Relaxed structures from a DFT study of the reaction O-H* + Ti(NMe2)4 → O-Ti(NMe2)3* + HNMe2 (first ligand exchange) on hydroxylated anatase TiO2(001), with 4.7 terminal OH per nm²

They can include metastable forms and reference structures, such as a clean host or a free molecule. Learned potentials proposed many of the starting structures, and made any amorphous part.

A molecule (C8H24N4Ti), relaxed in r2SCAN+rVV10:
37
C8H24N4Ti
Ti 0 0 0.002
C -1.56 -0.808 -2.29
N -1.63 -0.207 -0.976
C -2.986 0.072 -0.569
H -2.129 -1.749 -2.339
H -1.968 -0.14 -3.064
H -0.523 -1.032 -2.558
H -3.48 0.77 -1.261
H -3.002 0.513 0.428
H -3.598 -0.843 -0.544
C 2.447 -1.748 -0.486
N 1.058 -1.588 -0.134
C 0.383 -2.854 0.05
H 2.566 -2.319 -1.419
H 2.919 -0.775 -0.625
H 3.001 -2.29 0.295
H -0.673 -2.699 0.29
H 0.83 -3.436 0.871
H 0.432 -3.478 -0.856
C 0.776 2.197 -1.955
N 0.987 1.465 -0.73
C 2.064 2.015 0.064
H -0.048 1.763 -2.522
H 1.674 2.186 -2.591
H 0.533 3.253 -1.76
H 2.182 1.455 0.997
H 3.024 1.975 -0.472
H 1.881 3.068 0.327
C -0.227 -0.518 2.995
N -0.407 0.329 1.841
C -0.897 1.644 2.191
H 0.152 -1.496 2.695
H 0.488 -0.082 3.71
H -1.172 -0.668 3.537
H -0.996 2.27 1.299
H -1.884 1.595 2.675
H -0.217 2.161 2.886

A slab (C8H36N4O78Ti37), relaxed in r2SCAN+rVV10 with the first 63 atoms held:
163
Lattice="11.3252 0 0 0 11.3252 0 0 0 32.5" pbc="T T F"
H 8.209 0.358 6
H 1.219 0.565 6.51
H 5.074 3.08 6.616
O 7.602 0.597 6.709
H 11.316 2.146 6.725
O 0.296 0.587 6.818
O 3.492 0.589 6.821
H 3.692 1.567 6.768
H 7.426 2.144 6.76
O 11.254 3.138 6.787
O 4.137 3.077 6.883
O 7.269 3.125 6.881
O 0.017 5.879 7.621
O 3.733 5.895 7.627
O 7.56 5.909 7.598
O 11.28 9.149 7.622
O 3.805 9.166 7.598
O 7.571 9.197 7.658
Ti 11.31 4.165 8.206
Ti 3.755 10.856 8.22
Ti 7.536 10.867 8.233
Ti 3.772 4.221 8.28
Ti 7.527 4.213 8.252
Ti 11.322 10.812 8.269
Ti -0.001 7.499 8.414
Ti 3.772 7.538 8.405
Ti 7.549 7.511 8.417
O 5.666 11.151 8.643
O 1.909 3.917 8.657
O 9.411 4.004 8.693
O 9.453 11.131 8.65
O 5.644 4.198 8.778
O 5.663 7.532 8.775
O 9.434 7.519 8.785
O 1.884 7.566 8.78
O 1.871 10.9 8.752
O 3.765 3.738 10.233
O 7.541 3.722 10.218
O 11.323 3.737 10.187
O 7.551 11.246 10.197
O 11.315 11.25 10.237
O 3.781 11.277 10.204
O 3.774 7.502 10.328
O 7.546 7.479 10.333
O 11.324 7.494 10.337
Ti 1.874 3.714 10.639
Ti 9.431 3.734 10.633
Ti 5.655 11.305 10.639
Ti 9.438 11.298 10.65
Ti 5.659 3.75 10.664
Ti 1.887 7.501 10.727
Ti 5.658 7.518 10.728
Ti 9.437 7.509 10.728
Ti 1.89 11.271 10.658
O 1.876 1.839 11.058
O 5.665 1.846 11.06
O 9.434 1.844 11.06
O 1.883 5.615 11.093
O 5.657 5.631 11.125
O 9.435 5.617 11.103
O 1.894 9.389 11.119
O 5.66 9.404 11.093
O 9.427 9.398 11.096
O 5.642 11.299 12.635
O 9.424 11.28 12.6
O 1.892 3.725 12.67
O 5.638 3.728 12.691
O 9.436 3.72 12.686
O 1.854 7.514 12.659
O 5.689 7.515 12.695
O 9.427 7.508 12.692
O 1.894 11.293 12.664
Ti 1.87 9.417 13.038
Ti 5.676 9.416 13.033
Ti 9.419 9.403 13.035
Ti 5.666 1.849 13.118
Ti 9.404 1.829 13.076
Ti 1.884 1.871 13.103
Ti 1.868 5.622 13.083
Ti 5.679 5.595 13.121
Ti 9.436 5.581 13.122
O 3.768 9.357 13.418
O 7.546 9.44 13.442
O 11.313 9.408 13.439
O 0.005 1.831 13.52
O 7.535 1.875 13.509
O -0.001 5.584 13.535
O 3.775 5.63 13.518
O 3.752 1.823 13.567
O 7.548 5.61 13.578
O 9.442 1.324 14.94
O 1.888 6.111 14.96
O 1.886 9.375 14.991
O 5.65 9.417 14.977
O 9.428 9.438 14.994
O 5.642 1.605 15.075
O 1.863 1.745 15.131
O 5.631 5.79 15.112
O 9.468 5.863 15.074
Ti 3.771 9.355 15.317
Ti 3.762 6.056 15.446
Ti 7.544 9.405 15.392
Ti 11.311 9.399 15.361
Ti 3.768 1.411 15.528
Ti 7.573 1.371 15.528
Ti 11.295 1.392 15.458
Ti 0.019 6.096 15.504
Ti 7.563 6.048 15.558
O 3.814 7.737 16.14
O 0.056 11.052 16.138
O 3.753 11.052 16.078
O 7.524 7.759 16.169
O 11.297 7.783 16.177
O 7.474 10.98 16.266
O 3.327 4.787 16.72
O 7.818 2.47 16.789
O 10.811 2.559 16.811
H 0.018 4.032 16.917
H 7.706 3.962 16.917
H 2.363 4.791 16.907
O 0.357 4.973 16.854
O 7.631 4.978 16.939
H 9.842 2.598 16.957
H 3.725 3.264 17.104
O 3.87 2.276 17.185
H 5.719 0.672 17.68
H 2.192 0.35 17.834
H 5.375 5.08 18.204
H 5.778 9.764 18.317
H 0.654 1.004 18.401
H 6.066 3.488 18.446
H 4.108 10.357 18.464
N 5.593 0.525 18.682
C 1.597 0.55 18.725
C 5.122 10.46 18.849
H 7.641 11.323 18.845
C 5.543 4.305 18.959
H 7.283 1.7 19.158
H 1.353 10.906 19.189
C 6.925 0.683 19.306
Ti 4.083 1.99 19.4
N 4.302 3.847 19.535
H 3.29 5.68 19.47
N 2.296 1.416 19.651
H 6.229 4.714 19.715
H 5.129 10.21 19.908
C 3.534 4.877 20.18
H 6.834 0.476 20.37
H 0.592 2.314 20.499
H 2.599 4.472 20.568
C 1.478 1.738 20.799
H 4.091 5.329 21.014
N 4.609 1.623 21.235
H 1.12 0.826 21.3
H 3.536 11.148 21.367
H 2.046 2.323 21.522
H 5.748 3.358 21.546
C 4.25 0.414 21.942
C 5.476 2.437 22.057
H 5.128 11.107 22.159
H 6.406 1.908 22.322
H 3.792 0.648 22.915
H 4.987 2.7 23.008

A slab (C8H36N4O78Ti37), relaxed in r2SCAN+rVV10 with the first 63 atoms held:
163
Lattice="11.3252 0 0 0 11.3252 0 0 0 32.5" pbc="T T F"
H 8.209 0.358 6
H 1.219 0.565 6.51
H 5.074 3.08 6.616
O 7.602 0.597 6.709
H 11.316 2.146 6.725
O 0.296 0.587 6.818
O 3.492 0.589 6.821
H 3.692 1.567 6.768
H 7.426 2.144 6.76
O 11.254 3.138 6.787
O 4.137 3.077 6.883
O 7.269 3.125 6.881
O 0.017 5.879 7.621
O 3.733 5.895 7.627
O 7.56 5.909 7.598
O 11.28 9.149 7.622
O 3.805 9.166 7.598
O 7.571 9.197 7.658
Ti 11.31 4.165 8.206
Ti 3.755 10.856 8.22
Ti 7.536 10.867 8.233
Ti 3.772 4.221 8.28
Ti 7.527 4.213 8.252
Ti 11.322 10.812 8.269
Ti -0.001 7.499 8.414
Ti 3.772 7.538 8.405
Ti 7.549 7.511 8.417
O 5.666 11.151 8.643
O 1.909 3.917 8.657
O 9.411 4.004 8.693
O 9.453 11.131 8.65
O 5.644 4.198 8.778
O 5.663 7.532 8.775
O 9.434 7.519 8.785
O 1.884 7.566 8.78
O 1.871 10.9 8.752
O 3.765 3.738 10.233
O 7.541 3.722 10.218
O 11.323 3.737 10.187
O 7.551 11.246 10.197
O 11.315 11.25 10.237
O 3.781 11.277 10.204
O 3.774 7.502 10.328
O 7.546 7.479 10.333
O 11.324 7.494 10.337
Ti 1.874 3.714 10.639
Ti 9.431 3.734 10.633
Ti 5.655 11.305 10.639
Ti 9.438 11.298 10.65
Ti 5.659 3.75 10.664
Ti 1.887 7.501 10.727
Ti 5.658 7.518 10.728
Ti 9.437 7.509 10.728
Ti 1.89 11.271 10.658
O 1.876 1.839 11.058
O 5.665 1.846 11.06
O 9.434 1.844 11.06
O 1.883 5.615 11.093
O 5.657 5.631 11.125
O 9.435 5.617 11.103
O 1.894 9.389 11.119
O 5.66 9.404 11.093
O 9.427 9.398 11.096
O 5.635 11.282 12.596
O 9.448 11.297 12.635
O 1.878 3.727 12.676
O 5.67 3.728 12.692
O 9.416 3.729 12.682
O 1.867 7.512 12.671
O 5.67 7.515 12.699
O 9.436 7.509 12.688
O 1.887 11.293 12.652
Ti 1.874 9.412 13.043
Ti 5.661 9.409 13.028
Ti 9.443 9.415 13.031
Ti 5.649 1.829 13.064
Ti 1.867 1.853 13.114
Ti 9.45 1.862 13.101
Ti 1.867 5.608 13.095
Ti 5.67 5.591 13.124
Ti 9.433 5.598 13.127
O 3.769 9.406 13.431
O 7.548 9.436 13.422
O 11.322 9.425 13.44
O 7.542 1.82 13.497
O 3.77 1.87 13.526
O 11.315 1.866 13.55
O 3.777 5.636 13.533
O 7.54 5.632 13.588
O 11.316 5.601 13.551
O 5.663 1.338 14.941
O 1.888 6.028 14.994
O 1.884 9.39 15.001
O 5.665 9.42 14.976
O 9.431 9.377 14.978
O 1.908 1.573 15.067
O 9.388 1.607 15.073
O 5.632 5.755 15.133
O 9.45 5.861 15.086
Ti 3.775 9.389 15.345
Ti 7.549 9.381 15.344
Ti 7.529 1.338 15.432
Ti 11.318 9.402 15.379
Ti 3.79 1.362 15.474
Ti 0.008 6.086 15.531
Ti 3.768 6.075 15.474
Ti 11.318 1.406 15.565
Ti 7.558 6.045 15.568
O 3.813 7.746 16.138
O 7.526 7.752 16.149
O 11.308 7.774 16.199
O 3.77 11.012 16.162
O 7.586 11.014 16.163
O 11.291 10.999 16.227
O 7.11 2.508 16.812
O 4.116 2.463 16.857
O 11.305 2.475 16.89
H 3.846 3.429 16.901
H 0.116 3.968 16.898
O 3.366 4.913 16.873
O 0.254 4.98 16.907
H 6.142 2.533 16.962
H 7.479 4.044 16.979
H 2.402 4.887 17.023
O 7.611 5.03 17.02
H 1.957 10.871 17.795
H 10.54 2.213 18.344
H 8.184 1.497 18.536
H 9.416 0.228 18.564
H 1.645 2.697 18.583
H 11.244 9.789 18.594
H 2.837 0.661 18.847
C 2.228 11.082 18.833
H 8.849 3.773 18.851
C 9.015 1.083 19.109
H 2.84 10.249 19.201
N 10.08 2.096 19.28
H 1.811 4.319 19.254
H 3.157 3.161 19.376
C 2.067 3.265 19.421
C 9.523 3.418 19.634
C 0.198 10.051 19.621
N 1.036 11.239 19.64
H 10.336 4.137 19.741
H 8.65 0.757 20.086
H 0.725 9.194 20.06
H 10.601 10.204 20.191
Ti 0.319 1.389 20.53
H 8.969 3.349 20.572
N 1.537 2.802 20.695
H 1.754 4.617 21.744
C 2.03 3.556 21.822
H 3.125 3.508 21.871
N 10.917 0.938 22.219
H 10.486 2.995 22.369
H 11.268 10.209 22.407
H 1.631 3.159 22.756
C 10.341 2.064 22.928
C 10.781 11.022 22.944
H 9.261 1.936 23.083
H 9.725 10.755 23.095
H 10.808 2.199 23.914
H 11.244 11.097 23.937

A slab (C6H29N3O78Ti37), relaxed in r2SCAN+rVV10 with the first 63 atoms held:
153
Lattice="11.3252 0 0 0 11.3252 0 0 0 32.5" pbc="T T F"
H 8.209 0.358 6
H 1.219 0.565 6.51
H 5.074 3.08 6.616
O 7.602 0.597 6.709
H 11.316 2.146 6.725
O 0.296 0.587 6.818
O 3.492 0.589 6.821
H 3.692 1.567 6.768
H 7.426 2.144 6.76
O 11.254 3.138 6.787
O 4.137 3.077 6.883
O 7.269 3.125 6.881
O 0.017 5.879 7.621
O 3.733 5.895 7.627
O 7.56 5.909 7.598
O 11.28 9.149 7.622
O 3.805 9.166 7.598
O 7.571 9.197 7.658
Ti 11.31 4.165 8.206
Ti 3.755 10.856 8.22
Ti 7.536 10.867 8.233
Ti 3.772 4.221 8.28
Ti 7.527 4.213 8.252
Ti 11.322 10.812 8.269
Ti -0.001 7.499 8.414
Ti 3.772 7.538 8.405
Ti 7.549 7.511 8.417
O 5.666 11.151 8.643
O 1.909 3.917 8.657
O 9.411 4.004 8.693
O 9.453 11.131 8.65
O 5.644 4.198 8.778
O 5.663 7.532 8.775
O 9.434 7.519 8.785
O 1.884 7.566 8.78
O 1.871 10.9 8.752
O 3.765 3.738 10.233
O 7.541 3.722 10.218
O 11.323 3.737 10.187
O 7.551 11.246 10.197
O 11.315 11.25 10.237
O 3.781 11.277 10.204
O 3.774 7.502 10.328
O 7.546 7.479 10.333
O 11.324 7.494 10.337
Ti 1.874 3.714 10.639
Ti 9.431 3.734 10.633
Ti 5.655 11.305 10.639
Ti 9.438 11.298 10.65
Ti 5.659 3.75 10.664
Ti 1.887 7.501 10.727
Ti 5.658 7.518 10.728
Ti 9.437 7.509 10.728
Ti 1.89 11.271 10.658
O 1.876 1.839 11.058
O 5.665 1.846 11.06
O 9.434 1.844 11.06
O 1.883 5.615 11.093
O 5.657 5.631 11.125
O 9.435 5.617 11.103
O 1.894 9.389 11.119
O 5.66 9.404 11.093
O 9.427 9.398 11.096
O 1.904 11.289 12.648
O 5.634 11.285 12.606
O 9.43 11.299 12.638
O 1.861 3.719 12.671
O 5.664 3.725 12.697
O 9.44 3.728 12.679
O 1.897 7.498 12.697
O 5.656 7.517 12.692
O 9.422 7.522 12.669
Ti 1.904 9.404 13.043
Ti 5.646 9.41 13.036
Ti 9.428 9.419 13.027
Ti 1.885 1.842 13.108
Ti 5.642 1.833 13.078
Ti 9.438 1.867 13.094
Ti 1.901 5.585 13.113
Ti 5.65 5.597 13.131
Ti 9.428 5.61 13.088
O 7.54 9.418 13.43
O 11.324 9.417 13.416
O 7.546 1.814 13.509
O 11.31 1.82 13.539
O 3.765 1.853 13.531
O -0.001 5.64 13.517
O 7.553 5.605 13.545
O 3.775 9.389 13.452
O 3.764 5.587 13.566
O 5.662 1.415 14.975
O 9.454 6.024 14.996
O 5.661 9.446 14.995
O 9.437 9.409 14.972
O 1.88 9.458 14.988
O 1.885 1.61 15.063
O 9.405 1.722 15.095
O 1.832 5.819 15.112
O 5.691 5.894 15.081
Ti 7.543 9.414 15.349
Ti 11.323 9.45 15.325
Ti 3.772 9.402 15.397
Ti 3.783 1.384 15.515
Ti 7.535 1.394 15.459
Ti 11.318 1.447 15.526
Ti 7.562 6.102 15.506
Ti 11.319 6.133 15.454
Ti 3.785 6.06 15.57
O 0.039 7.795 16.111
O 7.6 11.062 16.141
O 11.285 11.077 16.136
O 3.74 7.802 16.212
O 7.553 7.791 16.158
O 3.745 11.04 16.21
O 4.014 2.497 16.878
O 7.138 2.557 16.851
H 3.931 3.528 16.872
H 7.605 4.051 16.931
O 3.773 4.968 16.865
O 7.859 5.019 16.904
O 0.057 2.492 16.951
H 6.183 2.578 17.046
H 9.939 5.028 17.036
O 10.917 5.113 17.014
H 2.382 4.918 17.881
H 1.835 1.139 18.047
H 0.842 6.732 18.324
Ti 0.17 3.579 18.427
N 1.854 4.922 18.78
C 1.556 6.347 19.049
H 2.476 6.934 18.981
C 1.679 1.102 19.122
H 8.006 3.041 19.254
H 8.498 5.472 19.28
H 1.221 0.135 19.371
H 9.344 1.9 19.443
N 9.916 3.917 19.396
H 3.196 3.451 19.465
H 10.171 6.006 19.451
H 2.666 1.132 19.605
N 0.837 2.195 19.573
C 8.97 2.878 19.749
C 2.855 4.441 19.756
H 3.711 5.121 19.771
C 9.455 5.243 19.762
H 1.144 6.448 20.054
H 2.409 4.395 20.749
H 8.799 2.861 20.835
H 9.325 5.319 20.851
C 0.638 2.125 21.003
H 0.16 1.175 21.286
H 0.009 2.945 21.349
H 1.596 2.169 21.541

A slab (C6H29N3O78Ti37), relaxed in r2SCAN+rVV10 with the first 63 atoms held:
153
Lattice="11.3252 0 0 0 11.3252 0 0 0 32.5" pbc="T T F"
H 8.209 0.358 6
H 1.219 0.565 6.51
H 5.074 3.08 6.616
O 7.602 0.597 6.709
H 11.316 2.146 6.725
O 0.296 0.587 6.818
O 3.492 0.589 6.821
H 3.692 1.567 6.768
H 7.426 2.144 6.76
O 11.254 3.138 6.787
O 4.137 3.077 6.883
O 7.269 3.125 6.881
O 0.017 5.879 7.621
O 3.733 5.895 7.627
O 7.56 5.909 7.598
O 11.28 9.149 7.622
O 3.805 9.166 7.598
O 7.571 9.197 7.658
Ti 11.31 4.165 8.206
Ti 3.755 10.856 8.22
Ti 7.536 10.867 8.233
Ti 3.772 4.221 8.28
Ti 7.527 4.213 8.252
Ti 11.322 10.812 8.269
Ti -0.001 7.499 8.414
Ti 3.772 7.538 8.405
Ti 7.549 7.511 8.417
O 5.666 11.151 8.643
O 1.909 3.917 8.657
O 9.411 4.004 8.693
O 9.453 11.131 8.65
O 5.644 4.198 8.778
O 5.663 7.532 8.775
O 9.434 7.519 8.785
O 1.884 7.566 8.78
O 1.871 10.9 8.752
O 3.765 3.738 10.233
O 7.541 3.722 10.218
O 11.323 3.737 10.187
O 7.551 11.246 10.197
O 11.315 11.25 10.237
O 3.781 11.277 10.204
O 3.774 7.502 10.328
O 7.546 7.479 10.333
O 11.324 7.494 10.337
Ti 1.874 3.714 10.639
Ti 9.431 3.734 10.633
Ti 5.655 11.305 10.639
Ti 9.438 11.298 10.65
Ti 5.659 3.75 10.664
Ti 1.887 7.501 10.727
Ti 5.658 7.518 10.728
Ti 9.437 7.509 10.728
Ti 1.89 11.271 10.658
O 1.876 1.839 11.058
O 5.665 1.846 11.06
O 9.434 1.844 11.06
O 1.883 5.615 11.093
O 5.657 5.631 11.125
O 9.435 5.617 11.103
O 1.894 9.389 11.119
O 5.66 9.404 11.093
O 9.427 9.398 11.096
O 1.91 11.287 12.644
O 5.639 11.298 12.633
O 9.432 11.29 12.625
O 1.872 3.717 12.672
O 5.661 3.729 12.692
O 9.435 3.724 12.683
O 1.901 7.497 12.696
O 5.649 7.522 12.684
O 9.421 7.515 12.679
Ti 1.908 9.401 13.041
Ti 5.643 9.422 13.033
Ti 9.429 9.41 13.024
Ti 1.893 1.836 13.106
Ti 9.444 1.848 13.086
Ti 5.648 1.86 13.099
Ti 1.904 5.581 13.108
Ti 5.64 5.615 13.127
Ti 9.412 5.595 13.094
O 0.001 9.413 13.412
O 3.775 9.391 13.449
O 7.54 9.408 13.42
O 7.543 1.802 13.513
O 11.322 1.823 13.512
O 7.544 5.611 13.542
O 11.322 5.653 13.515
O 3.779 1.837 13.557
O 3.758 5.589 13.558
O 1.87 1.59 15.05
O 9.431 1.595 15.032
O 9.444 5.917 15.028
O 5.661 9.428 14.989
O 9.436 9.428 14.97
O 1.882 9.457 14.987
O 5.684 1.673 15.086
O 1.834 5.801 15.116
O 5.678 5.955 15.053
Ti 0 9.432 15.317
Ti 7.544 9.409 15.335
Ti 0.001 6.107 15.44
Ti 3.773 9.415 15.395
Ti 7.535 1.398 15.472
Ti 11.317 1.407 15.5
Ti 7.543 6.104 15.511
Ti 3.768 1.429 15.555
Ti 3.785 6.083 15.572
O 0.02 7.771 16.09
O 11.305 11.049 16.144
O 7.56 11.063 16.122
O 3.726 7.826 16.224
O 7.579 7.795 16.153
O 3.778 11.064 16.192
O 11.269 2.44 16.95
O 3.725 2.503 16.949
H 3.836 3.519 16.923
O 3.813 5.003 16.867
O 7.672 5.059 16.945
O 7.733 2.497 16.96
H 7.563 4.067 16.978
H 10.002 5.008 17.044
O 10.975 5.082 17.026
H 8.625 2.437 17.333
H 2.406 4.897 17.868
H 1.618 0.898 17.993
Ti 0.208 3.525 18.407
H 0.871 6.683 18.352
N 1.89 4.87 18.772
H 2.489 6.88 19.047
C 1.606 0.96 19.077
C 1.574 6.283 19.079
H 8.473 5.378 19.299
H 10.127 5.986 19.26
H 2.648 0.983 19.424
H 3.239 3.389 19.428
N 9.965 3.888 19.411
H 1.143 0.045 19.473
N 0.875 2.129 19.531
H 8.079 2.966 19.603
H 9.473 1.875 19.745
C 2.913 4.384 19.723
H 3.773 5.058 19.711
C 9.481 5.228 19.702
C 9.103 2.872 19.985
H 1.141 6.349 20.078
H 2.492 4.35 20.728
H 9.449 5.396 20.788
C 0.807 2.156 20.976
H 9.057 2.969 21.079
H 0.286 3.047 21.33
H 0.278 1.271 21.358
H 1.812 2.143 21.422

A slab (C6H29N3O78Ti37), relaxed in r2SCAN+rVV10 with the first 63 atoms held:
153
Lattice="11.3252 0 0 0 11.3252 0 0 0 32.5" pbc="T T F"
H 8.209 0.358 6
H 1.219 0.565 6.51
H 5.074 3.08 6.616
O 7.602 0.597 6.709
H 11.316 2.146 6.725
O 0.296 0.587 6.818
O 3.492 0.589 6.821
H 3.692 1.567 6.768
H 7.426 2.144 6.76
O 11.254 3.138 6.787
O 4.137 3.077 6.883
O 7.269 3.125 6.881
O 0.017 5.879 7.621
O 3.733 5.895 7.627
O 7.56 5.909 7.598
O 11.28 9.149 7.622
O 3.805 9.166 7.598
O 7.571 9.197 7.658
Ti 11.31 4.165 8.206
Ti 3.755 10.856 8.22
Ti 7.536 10.867 8.233
Ti 3.772 4.221 8.28
Ti 7.527 4.213 8.252
Ti 11.322 10.812 8.269
Ti -0.001 7.499 8.414
Ti 3.772 7.538 8.405
Ti 7.549 7.511 8.417
O 5.666 11.151 8.643
O 1.909 3.917 8.657
O 9.411 4.004 8.693
O 9.453 11.131 8.65
O 5.644 4.198 8.778
O 5.663 7.532 8.775
O 9.434 7.519 8.785
O 1.884 7.566 8.78
O 1.871 10.9 8.752
O 3.765 3.738 10.233
O 7.541 3.722 10.218
O 11.323 3.737 10.187
O 7.551 11.246 10.197
O 11.315 11.25 10.237
O 3.781 11.277 10.204
O 3.774 7.502 10.328
O 7.546 7.479 10.333
O 11.324 7.494 10.337
Ti 1.874 3.714 10.639
Ti 9.431 3.734 10.633
Ti 5.655 11.305 10.639
Ti 9.438 11.298 10.65
Ti 5.659 3.75 10.664
Ti 1.887 7.501 10.727
Ti 5.658 7.518 10.728
Ti 9.437 7.509 10.728
Ti 1.89 11.271 10.658
O 1.876 1.839 11.058
O 5.665 1.846 11.06
O 9.434 1.844 11.06
O 1.883 5.615 11.093
O 5.657 5.631 11.125
O 9.435 5.617 11.103
O 1.894 9.389 11.119
O 5.66 9.404 11.093
O 9.427 9.398 11.096
O 1.909 11.282 12.639
O 5.649 11.299 12.629
O 9.43 11.291 12.626
O 1.853 3.726 12.672
O 5.67 3.738 12.697
O 9.446 3.73 12.68
O 1.907 7.492 12.698
O 5.637 7.532 12.666
O 9.421 7.508 12.694
Ti 1.907 9.402 13.043
Ti 5.647 9.425 13.035
Ti 9.428 9.409 13.027
Ti 1.889 1.83 13.101
Ti 9.445 1.84 13.101
Ti 5.665 1.854 13.114
Ti 1.903 5.578 13.106
Ti 5.63 5.619 13.097
Ti 9.409 5.578 13.099
O 0.002 9.423 13.411
O 7.54 9.436 13.427
O 0.002 1.839 13.511
O 7.556 1.848 13.542
O 3.776 1.867 13.54
O 3.752 5.584 13.55
O 7.546 5.644 13.517
O 11.311 5.686 13.547
O 3.777 9.417 13.453
O 1.881 1.488 15.016
O 9.457 1.538 15.03
O 5.667 1.569 15.047
O 5.673 6.092 14.984
O 1.881 9.389 14.988
O 5.663 9.379 14.995
O 9.438 9.398 14.967
O 1.855 5.746 15.149
O 9.403 5.709 15.12
Ti 7.544 9.415 15.347
Ti 11.324 9.383 15.319
Ti 3.774 9.397 15.399
Ti 0.005 1.345 15.499
Ti 3.776 1.394 15.518
Ti 7.562 1.396 15.518
Ti 0.016 6.038 15.462
Ti 7.53 6.105 15.468
Ti 3.802 6.089 15.558
O 11.314 7.701 16.082
O 7.62 7.761 16.136
O 3.718 7.802 16.241
O 3.77 11.031 16.195
O 7.562 11.025 16.164
O 11.318 10.981 16.155
O 4.066 5.009 16.848
O 0.08 2.366 16.937
O 3.71 2.512 16.884
O 7.619 2.466 16.919
H 3.923 3.505 16.856
O 7.144 4.991 16.904
H 7.471 3.452 16.95
H 10.173 4.721 17.004
O 11.109 4.976 17.044
H 6.184 4.979 17.09
H 2.554 4.803 17.856
H 1.798 0.826 17.958
Ti 0.366 3.408 18.419
H 1.015 6.569 18.361
N 2.053 4.763 18.76
C 1.775 0.853 19.043
H 8.602 5.216 19.12
C 1.72 6.168 19.085
H 2.628 6.777 19.068
H 10.23 5.889 19.292
H 2.813 0.862 19.402
H 8.273 2.791 19.367
H 3.411 3.282 19.391
N 10.13 3.786 19.417
H 1.307 11.25 19.402
N 1.038 2.006 19.526
C 9.562 5.103 19.643
H 9.669 1.75 19.652
C 3.079 4.268 19.705
H 3.932 4.952 19.712
C 9.243 2.729 19.873
H 1.28 6.213 20.083
H 2.653 4.211 20.706
H 9.38 5.262 20.715
C 0.942 1.987 20.97
H 9.075 2.805 20.956
H 0.43 1.077 21.314
H 0.389 2.852 21.336
H 1.938 1.987 21.435

A slab (C6H29N3O78Ti37), relaxed in r2SCAN+rVV10 with the first 63 atoms held:
153
Lattice="11.3252 0 0 0 11.3252 0 0 0 32.5" pbc="T T F"
H 8.209 0.358 6
H 1.219 0.565 6.51
H 5.074 3.08 6.616
O 7.602 0.597 6.709
H 11.316 2.146 6.725
O 0.296 0.587 6.818
O 3.492 0.589 6.821
H 3.692 1.567 6.768
H 7.426 2.144 6.76
O 11.254 3.138 6.788
O 4.137 3.077 6.883
O 7.269 3.125 6.881
O 0.017 5.879 7.621
O 3.733 5.895 7.627
O 7.56 5.909 7.598
O 11.28 9.149 7.622
O 3.805 9.166 7.598
O 7.571 9.197 7.658
Ti 11.31 4.165 8.206
Ti 3.755 10.856 8.22
Ti 7.536 10.867 8.233
Ti 3.772 4.221 8.28
Ti 7.527 4.213 8.252
Ti 11.322 10.812 8.269
Ti -0.001 7.499 8.414
Ti 3.772 7.538 8.405
Ti 7.549 7.511 8.417
O 9.453 11.131 8.65
O 5.666 11.151 8.643
O 1.91 3.917 8.657
O 9.411 4.004 8.693
O 5.644 4.198 8.778
O 5.663 7.532 8.775
O 9.434 7.519 8.785
O 1.884 7.566 8.78
O 1.871 10.9 8.752
O 3.765 3.738 10.233
O 7.541 3.722 10.218
O 11.323 3.737 10.187
O 7.551 11.246 10.197
O 11.315 11.25 10.237
O 3.781 11.277 10.204
O 3.774 7.502 10.328
O 7.546 7.479 10.333
O 11.324 7.494 10.337
Ti 1.874 3.714 10.639
Ti 9.431 3.734 10.633
Ti 5.655 11.305 10.639
Ti 9.438 11.298 10.65
Ti 5.659 3.75 10.664
Ti 1.887 7.501 10.727
Ti 5.658 7.518 10.728
Ti 9.437 7.51 10.728
Ti 1.89 11.271 10.658
O 1.876 1.839 11.058
O 5.665 1.846 11.06
O 9.434 1.844 11.06
O 1.883 5.615 11.093
O 5.657 5.632 11.125
O 9.435 5.617 11.103
O 1.894 9.389 11.119
O 5.66 9.404 11.093
O 9.427 9.398 11.096
O 5.653 11.301 12.628
O 9.437 11.278 12.601
O 1.885 3.727 12.672
O 5.656 3.729 12.691
O 9.427 3.722 12.685
O 1.873 7.513 12.666
O 5.672 7.521 12.697
O 9.421 7.503 12.698
O 1.891 11.296 12.658
Ti 1.882 9.416 13.038
Ti 5.664 9.42 13.032
Ti 9.43 9.402 13.032
Ti 5.655 1.85 13.107
Ti 9.437 1.83 13.068
Ti 1.894 1.864 13.106
Ti 1.876 5.615 13.09
Ti 5.669 5.6 13.124
Ti 9.416 5.58 13.133
O 3.772 9.419 13.423
O 7.548 9.441 13.435
O 11.318 9.408 13.433
O 0.007 1.833 13.508
O 7.552 1.843 13.512
O 3.772 5.623 13.525
O 3.769 1.839 13.562
O 7.538 5.613 13.588
O 11.307 5.6 13.552
O 9.451 1.351 14.942
O 1.887 6.07 14.973
O 1.884 9.387 14.987
O 5.661 9.442 14.978
O 9.432 9.43 14.988
O 5.686 1.607 15.053
O 1.858 1.705 15.097
O 5.624 5.824 15.113
O 9.435 5.792 15.127
Ti 3.772 9.439 15.34
Ti 7.547 9.424 15.362
Ti 11.321 9.397 15.355
Ti 7.572 1.388 15.466
Ti 11.316 1.378 15.462
Ti 0.008 6.073 15.507
Ti 3.756 6.117 15.471
Ti 3.784 1.447 15.55
Ti 7.536 6.057 15.593
O 3.802 7.791 16.118
O 0.047 11.041 16.145
O 3.752 11.069 16.143
O 7.534 7.77 16.15
O 11.287 7.765 16.155
O 7.53 11.041 16.184
O 7.899 2.567 16.759
O 10.884 2.551 16.821
H 7.674 3.534 16.881
H 0.086 4.019 16.927
O 0.354 4.985 16.887
O 3.367 5.012 16.899
O 3.861 2.481 16.975
H 9.92 2.596 16.985
H 3.757 3.471 17.019
H 2.405 4.974 17.077
O 7.433 5.078 17.07
H 10.125 7.111 18.328
H 5.811 7.541 18.286
H 4.128 7.03 18.459
H 9.835 5.396 18.621
H 5.93 2.953 18.908
Ti 7.236 5.341 18.998
C 5.075 7.141 18.995
H 7.231 1.784 19.118
C 9.782 6.389 19.08
H 8.552 8.779 19.355
N 5.515 5.87 19.539
N 8.435 6.684 19.529
C 6.727 2.636 19.59
H 3.606 5.027 19.792
H 4.935 7.889 19.789
N 7.659 3.718 19.853
H 10.497 6.397 19.914
C 8.294 8.003 20.091
H 9.351 2.512 20.203
C 4.514 5.246 20.37
H 7.271 8.168 20.424
H 6.253 2.29 20.518
C 8.773 3.318 20.679
H 4.891 4.315 20.791
H 9.439 4.162 20.857
H 8.961 8.136 20.954
H 4.229 5.906 21.201
H 8.427 2.944 21.652
